Relaxed crystal structures

Y2Co2IrB6 (Cmmm), relaxed in r2SCAN:
{"group": "Cmmm", "cell": {"a": 7.931, "b": 8.554, "c": 3.505}, "sites": [["Y", "4i", 0, 0.2222, 0], ["Co", "4g", 0.2667, 0, 0], ["Ir", "2c", 0.5, 0, 0.5], ["B", "4h", 0.1092, 0, 0.5], ["B", "8q", 0.237, 0.3534, 0.5]]}

ScIr2B2 (Fddd), no spin, relaxed in r2SCAN:
{"group": "Fddd", "origin": 2, "cell": {"a": 5.253, "b": 9.248, "c": 11.356}, "sites": [["Sc", "8a", 0.125, 0.125, 0.125], ["Ir", "16g", 0.125, 0.125, 0.5023], ["B", "16f", 0.125, 0.4466, 0.125]]}

YScIr4B4 (F222), relaxed in r2SCAN:
{"group": "F222", "cell": {"a": 5.571, "b": 9.237, "c": 11.048}, "sites": [["Y", "4a", 0, 0, 0], ["Sc", "4c", 0.25, 0.25, 0.25], ["Ir", "8g", 0, 0, 0.3734], ["Ir", "8h", 0.25, 0.25, 0.6257], ["B", "8f", 0, 0.3208, 0], ["B", "8i", 0.25, 0.569, 0.25]]}

YRu2B2 (Fddd), relaxed in r2SCAN:
{"group": "Fddd", "origin": 2, "cell": {"a": 6.611, "b": 8.904, "c": 9.69}, "sites": [["Y", "8a", 0.125, 0.125, 0.125], ["Ru", "16g", 0.125, 0.125, 0.4864], ["B", "16f", 0.125, 0.4359, 0.125]]}

YOsIrB2 (F222), no spin, relaxed in r2SCAN:
{"group": "F222", "cell": {"a": 6.419, "b": 9.039, "c": 10.066}, "sites": [["Y", "4a", 0, 0, 0], ["Y", "4c", 0.25, 0.25, 0.25], ["Os", "8g", 0, 0, 0.3636], ["Ir", "8h", 0.25, 0.25, 0.6145], ["B", "8f", 0, 0.3196, 0], ["B", "8i", 0.25, 0.5583, 0.25]]}

YMgIr4B4 (F222), no spin, relaxed in r2SCAN:
{"group": "F222", "cell": {"a": 5.611, "b": 9.186, "c": 11.031}, "sites": [["Y", "4a", 0, 0, 0], ["Mg", "4c", 0.25, 0.25, 0.25], ["Ir", "8g", 0, 0, 0.3708], ["Ir", "8h", 0.25, 0.25, 0.6249], ["B", "8f", 0, 0.3236, 0], ["B", "8i", 0.25, 0.5688, 0.25]]}

YMgOs4B4 (F222), no spin, relaxed in r2SCAN:
{"group": "F222", "cell": {"a": 6.789, "b": 8.685, "c": 9.607}, "sites": [["Y", "4a", 0, 0, 0], ["Mg", "4c", 0.25, 0.25, 0.25], ["Os", "8g", 0, 0, 0.3592], ["Os", "8h", 0.25, 0.25, 0.6114], ["B", "8f", 0, 0.309, 0], ["B", "8i", 0.25, 0.5505, 0.25]]}

YNi2B2 (C2/c), relaxed in r2SCAN:
{"group": "C2/c", "cell": {"a": 8.374, "b": 5.28, "c": 6.92, "beta": 128.26}, "sites": [["Y", "4e", 0, 0.8683, 0.25], ["Ni", "8f", 0.1747, 0.6557, 0.7996], ["B", "8f", 0.3945, 1.0761, 0.4737]]}

YPd2B2 (C2/c), relaxed in r2SCAN:
{"group": "C2/c", "cell": {"a": 8.834, "b": 5.307, "c": 7.455, "beta": 125.35}, "sites": [["Y", "4e", 0, 0.8641, 0.25], ["Pd", "8f", 0.1856, 0.6562, 0.8], ["B", "8f", 0.4071, 0.074, 0.4848]]}

YMgPt4B4 (C2), relaxed in r2SCAN:
{"group": "C2", "cell": {"a": 8.77, "b": 5.364, "c": 7.337, "beta": 125.55}, "sites": [["Y", "2a", 0, 0.865, 0], ["Mg", "2b", 0, 0.1255, 0.5], ["Pt", "4c", 0.1787, 0.6552, 0.5428], ["Pt", "4c", 0.8192, 0.3443, 0.953], ["B", "4c", 0.3985, 0.0742, 0.2313], ["B", "4c", 0.5929, 0.9039, 0.2726]]}
